Relaxed point defects in Ca2PdO3 (Immm)

Each is one defect in a periodic cell, named by the atoms that it adds and removes. Nearby atoms may have rearranged, and its site needn't be the most stable one. Unless it was free, the lattice is the bulk crystal's, which may come from another functional.

One O vacancy (Ca30O44Pd15), relaxed in r2SCAN:
89
Lattice="0 11.7588 0 8.2029 -5.8794 6.1199 8.2029 5.8794 -6.1199" pbc="T T T"
Ca 9.843 7.805 -4.297
Ca 6.555 7.854 -4.293
Ca 6.617 11.759 -4.272
Ca 9.843 11.759 -4.285
Ca 6.555 15.663 -4.293
Ca 9.843 15.713 -4.297
O 8.134 5.879 -4.118
O 8.186 9.786 -4.086
O 8.186 13.731 -4.086
O 3.298 3.907 -2.034
O 6.588 3.919 -2.03
O 13.099 3.919 -2.03
O 9.843 4.143 -2.034
O 9.843 7.616 -2.034
O 6.588 7.84 -2.03
O 13.099 7.84 -2.03
O 3.298 7.852 -2.034
O 3.35 11.759 -2.002
O 6.613 11.759 -2.022
O 9.843 11.759 -2.027
O 13.074 11.759 -2.022
Ca 8.142 5.879 -1.911
Ca 11.545 5.879 -1.911
Ca 4.929 1.975 -1.827
Ca 8.217 1.987 -1.802
Ca 11.469 1.987 -1.802
Ca 4.867 5.879 -1.848
Ca 4.929 9.784 -1.827
Ca 8.217 9.772 -1.802
Ca 11.469 9.772 -1.802
Pd 3.395 0 0
Pd 6.651 0 0
Pd 9.843 0 0
Pd 13.036 0 0
Pd 16.292 0 0
O 0.087 1.956 0
O 3.194 1.956 0
O 6.492 1.968 0
O 13.195 1.968 0
O 9.843 2.057 0
Pd 3.341 3.916 0
Pd 6.641 3.939 0
Pd 13.046 3.939 0
Pd 16.346 3.916 0
Pd 9.843 4.287 0
O 0.118 5.879 0
O 3.163 5.879 0
O 6.333 5.879 0
O 13.354 5.879 0
Pd 9.843 7.472 0
Pd 3.341 7.843 0
Pd 6.641 7.819 0
Pd 13.046 7.819 0
Pd 16.346 7.843 0
O 9.843 9.702 0
O 0.087 9.802 0
O 3.194 9.802 0
O 6.492 9.79 0
O 13.195 9.79 0
Ca 4.929 1.975 1.827
Ca 8.217 1.987 1.802
Ca 11.469 1.987 1.802
Ca 4.867 5.879 1.848
Ca 4.929 9.784 1.827
Ca 8.217 9.772 1.802
Ca 11.469 9.772 1.802
Ca 8.142 5.879 1.911
Ca 11.545 5.879 1.911
O 3.35 0 2.002
O 6.613 0 2.022
O 9.843 0 2.027
O 13.074 0 2.022
O 3.298 3.907 2.034
O 6.588 3.919 2.03
O 13.099 3.919 2.03
O 9.843 4.143 2.034
O 9.843 7.616 2.034
O 6.588 7.84 2.03
O 13.099 7.84 2.03
O 3.298 7.852 2.034
O 8.186 -1.973 4.086
O 8.186 1.973 4.086
O 8.134 5.879 4.118
Ca 9.843 -3.954 4.297
Ca 6.555 -3.905 4.293
Ca 6.617 0 4.272
Ca 9.843 0 4.285
Ca 6.555 3.905 4.293
Ca 9.843 3.954 4.297
